Relaxed structures from a DFT study of a Si dangling bond (backed by two Si and one O) near the interface of HfO2/SiO2 on Si(001)

They can include metastable forms and reference structures, such as a clean host or a free molecule. Learned potentials proposed many of the starting structures, and made any amorphous part.

A reaction's end (H5Hf33O130Si122, net moment 1 μB), relaxed in r2SCAN:
290
Lattice="10.8885 0 0 0 10.8885 0 1.0762 -0.3654 37.9438" pbc="T T T"
O 2.852 2.737 0.13
O 8.315 8.12 0.182
Si 9.461 9.273 0.248
Si 4.034 3.86 0.274
Si 1.591 1.74 0.405
Si 2.003 7.052 0.362
Si 4.1 9.393 0.404
Si 7.199 6.977 0.481
Si 7.511 1.804 0.553
Si 9.181 3.585 0.591
Si 0.24 8.152 1.528
Si 2.824 0.057 1.6
Si 5.673 2.785 1.639
Si 8.484 0.025 1.7
Si 3.028 5.469 1.708
Si 5.631 8.201 1.729
Si 0.1 2.772 1.842
Si 8.306 5.391 1.784
Si 4.268 1.384 2.963
Si 9.781 6.801 2.985
Si 1.526 9.537 2.986
Si 7.031 9.58 3.033
Si 6.923 4.109 3.146
Si 1.559 4.165 3.059
Si 4.34 6.811 3.117
Si 9.78 1.301 3.182
Si 5.625 0.033 4.372
Si 2.925 2.745 4.365
Si 8.344 2.712 4.43
Si 0.21 5.497 4.43
Si 2.908 8.196 4.375
Si 8.4 8.173 4.358
Si 5.641 5.473 4.523
Si 0.253 10.843 4.482
Si 1.602 1.379 5.779
Si 6.975 1.37 5.774
Si 4.247 4.088 5.793
Si 9.727 4.097 5.765
Si 7.053 6.843 5.795
Si 1.562 6.854 5.773
Si 4.28 9.55 5.754
Si 9.73 9.505 5.787
Si 8.355 0.003 7.107
Si 0.207 2.734 7.123
Si 5.631 2.737 7.133
Si 2.902 5.478 7.126
Si 5.656 8.197 7.128
Si 2.945 0.025 7.152
Si 8.386 5.455 7.156
Si 11.088 8.167 7.158
Si 4.306 1.388 8.519
Si 9.71 1.368 8.47
Si 1.551 4.123 8.485
Si 6.992 4.09 8.497
Si 4.286 6.816 8.483
Si 9.738 6.812 8.532
Si 1.564 9.537 8.495
Si 7.02 9.551 8.499
Si 11.048 -0.012 9.828
Si 2.942 2.793 9.831
Si 5.685 0.031 9.863
Si 8.345 2.716 9.851
Si 11.09 5.45 9.885
Si 5.635 5.454 9.859
Si 2.943 8.185 9.852
Si 8.358 8.178 9.874
Si 1.55 1.394 11.076
Si 9.68 4.093 11.204
Si 1.578 6.827 11.22
Si 6.977 6.82 11.225
Si 4.346 9.54 11.195
Si 7.019 1.365 11.28
Si 4.295 4.118 11.271
Si 9.699 9.536 11.261
Si 2.954 0.091 12.395
Si 11.06 2.675 12.453
Si 5.659 2.737 12.64
Si 2.952 5.53 12.622
Si 8.328 5.463 12.584
Si 5.672 8.19 12.635
Si 11.105 8.179 12.582
Si 8.322 -0.04 12.685
Si 1.524 4.064 13.754
Si 1.656 9.621 13.75
Si 4.27 1.318 13.915
Si 9.774 1.321 13.919
Si 9.724 6.827 13.939
Si 6.981 4.12 14.025
Si 4.244 6.937 14.06
Si 7 9.491 14.156
Si 2.629 2.516 15.073
Si 10.879 5.172 15.089
Si 0.545 0.197 15.172
Si 8.672 2.931 15.174
Si 3.283 8.813 15.219
Si 5.101 10.425 15.232
Si 5.84 5.775 15.317
Si 8.236 7.854 15.465
O 1.559 1.401 15.615
O 9.775 4.065 15.65
O 7.057 6.768 15.765
O 3.097 3.3 16.417
O 8.151 2.151 16.513
H 5.367 -0.024 16.633
O 11.181 10.274 16.581
O 5.113 5.422 16.733
O 2.515 8.75 16.696
H 2.043 6.042 16.826
O 8.913 8.092 16.953
H 2.724 6.207 17.075
Si 1.28 9.396 17.546
O 6.473 3.551 17.874
O 10.088 5.908 17.941
Si 7.852 2.713 18.002
Si 2.605 3.371 17.957
O 1.068 3.942 18.056
Si 5.316 4.648 18.128
Si 9.811 7.494 18.176
O 11.241 8.248 18.207
O 9.219 3.478 18.472
O 2.699 1.893 18.581
O 3.832 4.208 18.646
Si 10.511 4.483 18.622
O 1.933 10.274 18.735
O 7.439 1.521 18.987
O 5.956 5.567 19.298
Si 2.071 0.778 19.549
O 9.036 7.709 19.617
O 0.579 1.326 19.914
O 6.677 10.079 19.987
O 10.721 4.742 20.195
Si 7.541 0.554 20.263
O 9.141 0.275 20.428
Si 6.393 5.19 20.813
O 2.938 0.592 20.894
Si 10.393 1.053 21.064
O 7.839 4.54 21.088
Si 9.217 7.989 21.21
Hf 6.008 8.808 21.318
O 5.291 4.157 21.445
O 6.385 6.666 21.51
O 10.382 8.96 21.566
O 7.094 1.211 21.661
O 3.264 5.765 21.665
Hf 9.733 4.478 21.821
O 10.029 2.431 21.913
O 4.153 8.241 21.88
O 7.875 8.569 22.036
O 9.342 6.587 22.079
O 2.855 3.152 22.179
Si 3.896 4.372 22.199
O 1.556 7.7 22.152
O 11.036 0.288 22.343
Si 3.021 7.193 22.369
O 5.402 10.284 22.581
Hf 3.153 1.044 22.805
O 11.302 4.825 23.142
Hf 0.695 9.241 23.119
Hf 7.593 6.643 23.326
O 2.586 9.961 23.293
Hf 6.583 0.858 23.546
O 4.911 1.971 23.59
O 1.589 1.822 23.738
O 6.477 5.02 23.82
O 3.846 4.612 23.856
O 8.867 4.872 23.947
Hf 10.435 1.548 23.966
O 8.41 1.989 24.016
O 3.354 7.217 24.045
O 5.889 7.627 24.032
Hf 4.443 9.201 24.125
Hf 1.85 3.837 24.176
Hf 10.434 6.04 24.732
O 11.465 7.836 24.656
O 10.636 10.607 24.735
O 8.733 7.46 24.785
O 6.22 10.156 24.899
Hf 7.509 3.617 25.013
Hf 5.047 5.937 24.984
O 3.717 0.35 25.054
O 11.001 3.087 25.26
O 1.384 5.49 25.466
O 6.584 1.68 25.555
Hf 4.548 2.211 25.727
O 2.72 3.018 25.901
O 5.593 4.023 25.93
Hf 2.16 7.326 26.008
O 3.719 8.782 26.028
O 6.702 6.283 26.324
O 3.764 6.034 26.506
O 8.603 9.777 26.523
O 9.792 6.003 26.606
Hf 6.819 -0.237 26.763
O 1.455 0.783 26.847
Hf 8.3 7.594 26.781
Hf 10.522 10.427 26.789
O 7.999 3.767 26.906
O 1.283 9.127 26.866
Hf 3.021 10.483 26.901
O 9.923 1.46 27.03
Hf 0.939 2.723 27.157
O 4.692 0.895 27.353
O 6.495 8.823 27.559
Hf 6.511 4.923 27.891
O 9.976 7.954 28.016
O 1.946 6.911 28.068
O 7.267 1.139 28.196
O 10.39 3.921 28.202
O 2.241 3.798 28.318
Hf 8.877 2.502 28.377
O 4.906 3.672 28.448
Hf 3.379 5.479 28.49
O 8.025 6.18 28.546
Hf 9.957 5.862 28.748
O 5.225 6.394 28.847
O 2.772 9.728 28.863
O 10.62 10.341 28.872
Hf 0.836 8.52 28.974
Hf 5.597 1.886 29.206
O 0.924 1.875 29.345
O 7.299 3.478 29.402
Hf 5.762 8.335 29.388
O 5.407 10.493 29.661
O 3.726 1.515 29.896
O 11.069 6.945 30.11
Hf 2.354 2.978 30.2
O 9.279 1.889 30.272
O 2.904 5.12 30.377
O 7.377 8.21 30.367
Hf 3.602 10.371 30.519
Hf 10.898 0.498 30.583
O 9.535 4.675 30.737
O 4.4 8.479 30.887
O 0.923 9.37 30.882
O 5.848 2.51 31.236
Hf 7.927 3.254 31.392
O 1.941 0.867 31.602
O 1.052 3.697 31.651
Si 7.708 8.411 31.936
Si 10.574 4.513 31.955
O 3.499 3.389 32.068
O 7.068 4.936 32.071
Hf 11.162 7.876 32.135
O 9.169 7.85 32.196
O 9.878 0.098 32.273
O 2.391 7.22 32.255
O 7.458 9.959 32.307
Si 4.828 2.606 32.511
Hf 2.512 5.193 32.456
O 7.806 1.714 32.623
O 11.232 5.824 32.619
O 3.204 9.845 32.696
O 6.498 7.597 32.754
Si 8.405 0.253 32.917
O 4.255 1.123 32.882
O 4.719 5.951 32.94
Si 2.74 0.483 32.99
Hf 4.051 7.961 32.956
O 9.754 3.602 33.059
Si 6.369 5.944 33.088
O 5.436 3.321 33.844
O 11.189 8.727 33.925
O 1.917 0.784 34.31
O 2.431 5.206 34.418
O 8.256 0.072 34.541
O 7.178 5.84 34.502
Si 9.974 3.446 34.721
O 3.408 7.624 34.812
O 11.499 2.89 35.061
O 8.778 2.519 35.248
O 9.248 7.472 35.234
O 3.478 2.545 35.322
O 9.63 4.92 35.275
Si 1.947 1.963 35.436
Si 5.105 2.802 35.371
Si 2.433 6.46 35.436
Si 10.746 8.144 35.355
O 6.19 1.574 35.517
Si 8.476 6.066 35.466
Si 7.803 1.248 35.552
O 11.814 6.987 35.724
O 5.432 3.811 36.612
O 10.797 9.229 36.595
O 1.852 1.276 36.901
O 2.86 5.892 36.9
O 7.855 5.999 36.966
O 8.151 0.788 37.051
H 5.825 9.6 37.137
H 10.744 3.643 37.206
O 4.095 7.892 37.871

A reaction's end (H5Hf33O130Si122, net moment 1 μB), relaxed in r2SCAN:
290
Lattice="10.8885 0 0 0 10.8885 0 1.0762 -0.3654 37.9438" pbc="T T T"
O 2.857 2.733 0.131
O 8.32 8.116 0.183
Si 9.465 9.27 0.246
Si 4.038 3.857 0.273
Si 1.595 1.736 0.406
Si 2.007 7.05 0.361
Si 4.106 9.39 0.404
Si 7.203 6.973 0.481
Si 7.516 1.8 0.553
Si 9.186 3.582 0.591
Si 0.245 8.149 1.528
Si 2.829 0.054 1.601
Si 5.679 2.783 1.639
Si 8.489 0.022 1.7
Si 3.033 5.466 1.707
Si 5.636 8.198 1.73
Si 0.105 2.769 1.842
Si 8.311 5.388 1.784
Si 4.274 1.381 2.964
Si 9.787 6.798 2.985
Si 1.532 9.534 2.986
Si 7.038 9.577 3.034
Si 6.929 4.106 3.147
Si 1.565 4.163 3.059
Si 4.346 6.808 3.116
Si 9.787 1.298 3.182
Si 5.632 0.031 4.373
Si 2.932 2.743 4.366
Si 8.351 2.709 4.43
Si 0.216 5.494 4.43
Si 2.914 8.193 4.375
Si 8.407 8.171 4.358
Si 5.648 5.47 4.523
Si 0.26 10.84 4.483
Si 1.609 1.377 5.779
Si 6.983 1.367 5.775
Si 4.254 4.085 5.794
Si 9.734 4.095 5.766
Si 7.06 6.84 5.795
Si 1.57 6.85 5.775
Si 4.287 9.546 5.754
Si 9.737 9.503 5.787
Si 8.364 0.001 7.109
Si 0.215 2.732 7.125
Si 5.639 2.735 7.133
Si 2.91 5.475 7.128
Si 5.663 8.194 7.13
Si 2.953 0.022 7.152
Si 8.394 5.453 7.156
Si 0.207 8.165 7.158
Si 4.314 1.385 8.518
Si 9.718 1.366 8.473
Si 1.56 4.12 8.488
Si 7 4.088 8.497
Si 4.295 6.813 8.486
Si 9.745 6.81 8.533
Si 1.571 9.536 8.496
Si 7.029 9.549 8.5
Si 11.056 -0.014 9.831
Si 2.951 2.788 9.833
Si 5.695 0.03 9.863
Si 8.353 2.715 9.853
Si 11.098 5.447 9.886
Si 5.646 5.451 9.862
Si 2.951 8.184 9.852
Si 8.367 8.175 9.876
Si 1.56 1.39 11.081
Si 9.686 4.092 11.207
Si 1.585 6.826 11.22
Si 6.989 6.817 11.228
Si 4.354 9.54 11.192
Si 7.027 1.364 11.283
Si 4.308 4.11 11.273
Si 9.706 9.534 11.265
Si 2.966 0.087 12.399
Si 11.067 2.672 12.452
Si 2.962 5.525 12.614
Si 8.338 5.462 12.592
Si 5.681 8.191 12.63
Si 11.112 8.177 12.585
Si 8.329 -0.04 12.689
Si 5.67 2.734 12.651
Si 1.534 4.064 13.748
Si 1.67 9.614 13.752
Si 4.28 1.312 13.925
Si 9.785 1.318 13.921
Si 9.737 6.826 13.947
Si 6.995 4.119 14.037
Si 4.255 6.931 14.048
Si 7.002 9.49 14.157
Si 2.636 2.519 15.07
Si 10.909 5.18 15.101
Si 0.561 0.194 15.17
Si 8.697 2.935 15.178
Si 3.281 8.782 15.226
Si 5.096 10.408 15.243
Si 5.846 5.781 15.318
Si 8.242 7.858 15.464
O 1.567 1.404 15.616
O 9.802 4.067 15.651
O 7.064 6.773 15.773
O 3.093 3.319 16.409
O 8.18 2.151 16.519
H 5.369 -0.043 16.644
O 11.207 10.261 16.574
O 5.095 5.455 16.731
O 2.501 8.665 16.699
O 8.917 8.115 16.951
Si 1.295 9.379 17.545
O 6.482 3.575 17.819
O 10.084 5.934 17.937
Si 7.862 2.74 17.994
Si 2.604 3.387 17.95
O 1.081 3.991 18.051
Si 5.316 4.655 18.11
Si 9.804 7.516 18.181
O 11.233 8.27 18.238
O 9.226 3.508 18.463
O 2.69 1.909 18.573
O 3.835 4.22 18.636
Si 10.515 4.514 18.621
O 1.981 10.275 18.704
O 7.436 1.577 19.004
H 5.1 8.483 19.11
O 5.961 5.554 19.294
H 5.033 7.767 19.342
Si 2.081 0.777 19.535
O 9.015 7.725 19.614
O 0.581 1.303 19.896
O 6.68 10.132 19.985
O 10.719 4.764 20.195
Si 7.541 0.599 20.271
O 9.137 0.3 20.429
Si 6.386 5.181 20.817
O 2.946 0.594 20.881
Si 10.401 1.06 21.058
O 7.834 4.536 21.089
Si 9.194 7.997 21.209
Hf 5.984 8.813 21.264
O 5.281 4.149 21.439
O 6.362 6.661 21.505
O 10.357 8.966 21.579
O 7.092 1.253 21.667
O 3.269 5.773 21.663
Hf 9.73 4.486 21.821
O 10.044 2.441 21.905
O 4.154 8.249 21.951
O 7.839 8.571 22.014
O 9.32 6.593 22.072
O 1.552 7.706 22.145
O 2.84 3.156 22.169
Si 3.887 4.37 22.196
O 11.043 0.293 22.335
Si 3.01 7.188 22.388
O 5.4 10.289 22.559
Hf 3.145 1.042 22.801
O 11.298 4.835 23.14
Hf 0.686 9.242 23.12
Hf 7.573 6.644 23.323
O 2.573 9.967 23.291
Hf 6.572 0.858 23.538
O 4.899 1.972 23.584
O 1.586 1.825 23.74
O 6.47 5.014 23.818
O 3.838 4.606 23.853
O 8.861 4.871 23.941
Hf 10.432 1.548 23.962
O 8.41 1.988 24.014
O 3.334 7.198 24.06
O 5.881 7.612 24.057
Hf 4.446 9.19 24.104
Hf 1.841 3.838 24.177
Hf 10.423 6.041 24.732
O 11.457 7.834 24.654
O 10.63 10.606 24.73
O 8.721 7.456 24.781
O 6.215 10.149 24.886
O 3.712 0.352 25.049
Hf 7.505 3.614 25.01
Hf 5.039 5.925 24.991
O 10.993 3.086 25.258
O 6.576 1.676 25.546
O 1.371 5.487 25.471
Hf 4.538 2.207 25.723
O 2.713 3.02 25.902
O 5.588 4.017 25.93
Hf 2.153 7.324 26.006
O 3.71 8.781 26.014
O 6.697 6.273 26.33
O 3.755 6.028 26.511
O 8.597 9.773 26.518
O 9.779 5.999 26.606
Hf 6.812 -0.242 26.752
O 1.449 0.78 26.842
Hf 8.291 7.59 26.78
Hf 10.516 10.424 26.785
O 7.992 3.76 26.905
O 1.274 9.123 26.863
Hf 3.016 10.478 26.891
O 9.919 1.457 27.027
Hf 0.935 2.72 27.156
O 4.686 0.89 27.349
O 6.487 8.82 27.554
Hf 6.505 4.916 27.895
O 9.968 7.948 28.015
O 1.941 6.91 28.07
O 7.261 1.133 28.188
O 10.384 3.916 28.201
O 2.234 3.796 28.32
Hf 8.871 2.496 28.374
O 4.9 3.667 28.452
Hf 3.373 5.477 28.493
O 8.019 6.174 28.551
Hf 9.95 5.858 28.747
O 5.219 6.39 28.85
O 2.768 9.724 28.856
O 10.614 10.338 28.869
Hf 0.83 8.516 28.971
Hf 5.592 1.877 29.203
O 0.92 1.87 29.344
O 7.294 3.47 29.402
Hf 5.758 8.333 29.386
O 5.401 10.49 29.66
O 3.721 1.51 29.895
O 11.063 6.942 30.109
Hf 2.351 2.974 30.199
O 9.273 1.883 30.27
O 2.899 5.116 30.38
O 7.373 8.211 30.364
Hf 3.593 10.365 30.515
Hf 10.893 0.493 30.58
O 9.532 4.668 30.738
O 4.395 8.474 30.884
O 0.922 9.366 30.879
O 5.846 2.502 31.236
Hf 7.923 3.247 31.391
O 1.937 0.862 31.602
O 1.049 3.691 31.653
Si 7.705 8.407 31.933
Si 10.571 4.508 31.956
O 3.498 3.384 32.068
O 7.065 4.929 32.071
Hf 11.159 7.872 32.132
O 9.167 7.846 32.194
O 9.876 0.092 32.272
O 2.388 7.215 32.254
O 7.456 9.955 32.31
Si 4.825 2.6 32.51
Hf 2.509 5.187 32.457
O 7.805 1.71 32.625
O 11.23 5.819 32.618
O 3.201 9.84 32.695
O 6.496 7.592 32.751
Si 8.404 0.248 32.917
O 4.252 1.118 32.883
O 4.718 5.946 32.94
Si 2.738 0.478 32.99
Hf 4.049 7.956 32.952
O 9.753 3.597 33.062
Si 6.368 5.939 33.087
O 5.436 3.316 33.843
O 11.188 8.722 33.923
O 1.916 0.78 34.311
O 2.43 5.202 34.419
O 8.258 0.068 34.542
O 7.178 5.837 34.501
Si 9.974 3.442 34.722
O 3.407 7.622 34.811
O 11.5 2.886 35.063
O 9.248 7.469 35.234
O 3.479 2.54 35.324
O 8.779 2.514 35.252
O 9.63 4.917 35.277
Si 1.947 1.959 35.436
Si 5.106 2.798 35.37
Si 2.433 6.458 35.436
Si 10.746 8.141 35.354
O 6.191 1.57 35.518
Si 8.476 6.062 35.466
Si 7.805 1.244 35.553
O 11.814 6.984 35.725
O 5.434 3.807 36.611
O 10.798 9.226 36.594
O 1.855 1.272 36.902
O 2.862 5.891 36.9
O 7.856 5.997 36.967
O 8.152 0.783 37.053
H 5.832 9.597 37.138
H 10.75 3.641 37.207
O 4.101 7.889 37.871

A reaction's end (H5Hf33O130Si122, net moment 1 μB), relaxed in r2SCAN:
290
Lattice="10.8885 0 0 0 10.8885 0 1.0762 -0.3654 37.9438" pbc="T T T"
O 2.853 2.734 0.127
O 8.314 8.117 0.18
Si 9.46 9.271 0.245
Si 4.034 3.858 0.27
Si 1.591 1.737 0.402
Si 2.002 7.05 0.358
Si 4.1 9.39 0.398
Si 7.198 6.974 0.478
Si 7.511 1.8 0.55
Si 9.181 3.582 0.586
Si 0.24 8.149 1.523
Si 2.824 0.054 1.595
Si 5.673 2.782 1.634
Si 8.483 0.022 1.696
Si 3.028 5.466 1.702
Si 5.63 8.198 1.724
Si 0.099 2.769 1.837
Si 8.306 5.387 1.778
Si 4.269 1.381 2.957
Si 9.782 6.798 2.979
Si 1.526 9.534 2.98
Si 7.031 9.577 3.027
Si 6.924 4.105 3.141
Si 1.559 4.163 3.052
Si 4.339 6.807 3.111
Si 9.78 1.298 3.177
Si 8.399 8.17 4.35
Si 5.626 0.03 4.365
Si 2.925 2.742 4.357
Si 8.344 2.708 4.423
Si 0.211 5.494 4.422
Si 2.907 8.191 4.368
Si 5.641 5.468 4.516
Si 0.252 10.839 4.476
Si 4.281 9.545 5.743
Si 1.602 1.376 5.769
Si 6.975 1.366 5.767
Si 4.246 4.083 5.786
Si 9.73 4.094 5.755
Si 7.052 6.84 5.785
Si 1.562 6.85 5.766
Si 9.727 9.501 5.78
Si 2.945 0.019 7.138
Si 8.354 -0.001 7.102
Si 0.208 2.731 7.113
Si 5.629 2.73 7.126
Si 2.904 5.476 7.117
Si 8.387 5.452 7.141
Si 5.657 8.195 7.119
Si 11.084 8.162 7.149
Si 4.305 1.373 8.509
Si 9.71 1.365 8.462
Si 1.554 4.119 8.472
Si 6.996 4.087 8.479
Si 4.288 6.816 8.474
Si 9.729 6.81 8.522
Si 1.561 9.535 8.482
Si 7.018 9.548 8.495
Si 11.049 -0.017 9.817
Si 8.339 2.709 9.838
Si 2.944 2.782 9.813
Si 5.647 5.455 9.838
Si 2.941 8.186 9.838
Si 5.681 0.018 9.865
Si 11.084 5.444 9.864
Si 8.355 8.179 9.873
Si 1.55 1.388 11.063
Si 4.316 4.106 11.23
Si 9.675 4.087 11.184
Si 1.57 6.827 11.188
Si 6.965 6.823 11.228
Si 4.332 9.53 11.204
Si 7.017 1.358 11.275
Si 9.7 9.537 11.258
Si 2.957 0.102 12.398
Si 11.044 2.656 12.428
Si 2.953 5.505 12.539
Si 5.672 2.744 12.633
Si 8.338 5.473 12.563
Si 5.65 8.178 12.648
Si 11.112 8.179 12.573
Si 8.313 -0.046 12.685
Si 1.52 4.054 13.684
Si 1.658 9.63 13.745
Si 4.272 1.343 13.918
Si 9.764 1.323 13.921
Si 9.729 6.827 13.926
Si 7.012 4.128 14.005
Si 4.06 6.803 14.236
Si 6.982 9.484 14.159
Si 2.612 2.542 15.057
Si 10.93 5.187 15.063
Si 0.542 0.204 15.166
Si 8.714 2.974 15.176
Si 3.288 8.876 15.238
Si 5.112 10.464 15.248
Si 5.856 5.749 15.317
H 3.055 6.234 15.27
Si 8.238 7.855 15.46
O 1.554 1.414 15.6
O 9.835 4.085 15.661
O 7.058 6.77 15.739
H 0.812 5.806 16.161
O 3.049 3.347 16.401
O 8.152 2.209 16.506
H 5.4 0.019 16.642
O 11.177 10.281 16.575
O 5.182 5.366 16.746
O 2.496 8.736 16.698
O 8.898 8.098 16.954
Si 1.265 9.396 17.546
Si 7.866 2.699 18.021
Si 2.586 3.395 17.951
O 6.46 3.496 17.981
O 10.021 5.918 17.996
O 1.063 3.99 18.075
Si 5.323 4.627 18.159
Si 9.782 7.51 18.194
O 11.221 8.252 18.208
O 9.226 3.47 18.499
O 2.671 1.906 18.555
O 3.819 4.218 18.644
Si 10.497 4.499 18.649
O 1.923 10.28 18.728
O 7.508 1.447 18.951
O 5.949 5.571 19.317
Si 2.059 0.79 19.535
O 9.013 7.754 19.633
O 0.564 1.328 19.906
O 6.684 10.057 19.992
O 10.722 4.745 20.221
Si 7.553 0.53 20.264
O 9.146 0.246 20.479
Si 6.392 5.184 20.828
O 2.934 0.611 20.876
Si 10.401 1.047 21.075
O 7.836 4.526 21.098
Si 9.204 7.998 21.23
Hf 6.005 8.795 21.323
O 5.286 4.151 21.453
O 6.389 6.659 21.525
O 7.077 1.216 21.64
O 10.372 8.96 21.6
O 3.26 5.762 21.671
Hf 9.726 4.473 21.838
O 10.034 2.425 21.924
O 4.15 8.235 21.884
O 9.327 6.585 22.08
O 7.865 8.572 22.064
O 2.844 3.153 22.18
Si 3.889 4.369 22.204
O 1.553 7.699 22.159
O 11.073 0.293 22.345
Si 3.017 7.19 22.377
O 5.401 10.279 22.578
Hf 3.143 1.044 22.794
Hf 0.7 9.24 23.132
O 11.299 4.827 23.154
Hf 7.591 6.643 23.341
O 2.593 9.961 23.29
Hf 6.58 0.859 23.531
O 4.901 1.962 23.582
O 1.594 1.823 23.755
O 6.475 5.015 23.826
O 3.843 4.605 23.861
Hf 10.439 1.547 23.971
O 8.41 1.985 24.011
O 8.865 4.873 23.958
O 5.886 7.625 24.044
O 3.352 7.214 24.052
Hf 4.443 9.202 24.13
Hf 1.848 3.837 24.184
Hf 10.435 6.039 24.743
O 11.468 7.834 24.668
O 10.636 10.604 24.737
O 8.737 7.461 24.794
O 6.223 10.158 24.892
Hf 7.506 3.612 25.016
Hf 5.045 5.932 24.989
O 3.717 0.344 25.061
O 10.997 3.085 25.266
O 6.58 1.68 25.546
O 1.383 5.487 25.478
Hf 4.543 2.207 25.721
O 2.718 3.019 25.91
O 5.591 4.019 25.936
Hf 2.162 7.325 26.015
O 3.719 8.781 26.033
O 6.702 6.28 26.327
O 3.765 6.031 26.512
O 8.603 9.775 26.525
O 9.79 5.999 26.616
Hf 6.821 -0.237 26.756
O 1.454 0.781 26.85
Hf 8.3 7.593 26.788
Hf 10.522 10.424 26.792
O 7.998 3.763 26.909
O 1.283 9.126 26.871
Hf 3.021 10.482 26.906
O 9.922 1.457 27.031
Hf 0.939 2.721 27.163
O 4.69 0.9 27.354
O 6.493 8.825 27.557
Hf 6.51 4.921 27.894
O 9.974 7.952 28.022
O 1.949 6.912 28.075
O 7.264 1.139 28.192
O 10.388 3.917 28.206
O 2.237 3.799 28.324
Hf 8.875 2.499 28.378
O 4.903 3.677 28.457
Hf 3.381 5.476 28.496
O 8.023 6.178 28.552
Hf 9.954 5.858 28.754
O 5.225 6.396 28.85
O 2.771 9.728 28.868
O 10.619 10.34 28.875
Hf 0.835 8.517 28.978
Hf 5.595 1.885 29.203
O 0.922 1.872 29.347
O 7.297 3.474 29.403
Hf 5.761 8.336 29.387
O 5.407 10.494 29.662
O 3.724 1.514 29.896
O 11.069 6.941 30.113
Hf 2.352 2.975 30.202
O 9.276 1.886 30.273
O 2.904 5.118 30.383
O 7.377 8.21 30.365
Hf 3.603 10.371 30.522
Hf 10.896 0.495 30.585
O 9.533 4.672 30.739
O 4.401 8.478 30.889
O 0.918 9.367 30.885
O 5.846 2.507 31.236
Hf 7.924 3.249 31.393
O 1.939 0.864 31.603
O 1.049 3.694 31.653
Si 7.706 8.408 31.935
Si 10.571 4.51 31.957
O 3.496 3.384 32.071
O 7.065 4.932 32.07
Hf 11.159 7.872 32.136
O 9.167 7.846 32.197
O 9.876 0.095 32.275
O 2.389 7.217 32.255
O 7.456 9.955 32.308
Si 4.826 2.601 32.51
Hf 2.509 5.189 32.458
O 7.803 1.71 32.625
O 11.229 5.82 32.622
O 3.202 9.841 32.698
O 6.495 7.593 32.752
Si 8.402 0.25 32.917
O 4.253 1.118 32.881
O 4.717 5.948 32.941
Si 2.738 0.479 32.991
Hf 4.049 7.957 32.955
O 9.751 3.597 33.06
Si 6.367 5.941 33.087
O 5.435 3.317 33.843
O 11.188 8.725 33.925
O 1.914 0.781 34.311
O 2.429 5.202 34.419
O 8.254 0.068 34.541
O 7.176 5.837 34.501
Si 9.971 3.442 34.721
O 3.406 7.621 34.812
O 11.497 2.887 35.061
O 8.775 2.515 35.25
O 9.247 7.469 35.233
O 3.476 2.542 35.321
O 9.628 4.917 35.275
Si 1.944 1.961 35.435
Si 5.103 2.799 35.369
Si 2.431 6.458 35.436
Si 10.744 8.142 35.354
O 6.187 1.57 35.517
Si 8.475 6.063 35.464
Si 7.801 1.244 35.551
O 11.812 6.985 35.725
O 5.431 3.809 36.609
O 10.795 9.228 36.593
O 1.851 1.273 36.9
O 2.858 5.888 36.899
O 7.852 5.997 36.964
O 8.149 0.782 37.05
H 5.826 9.597 37.132
H 10.745 3.64 37.202
O 4.094 7.889 37.866
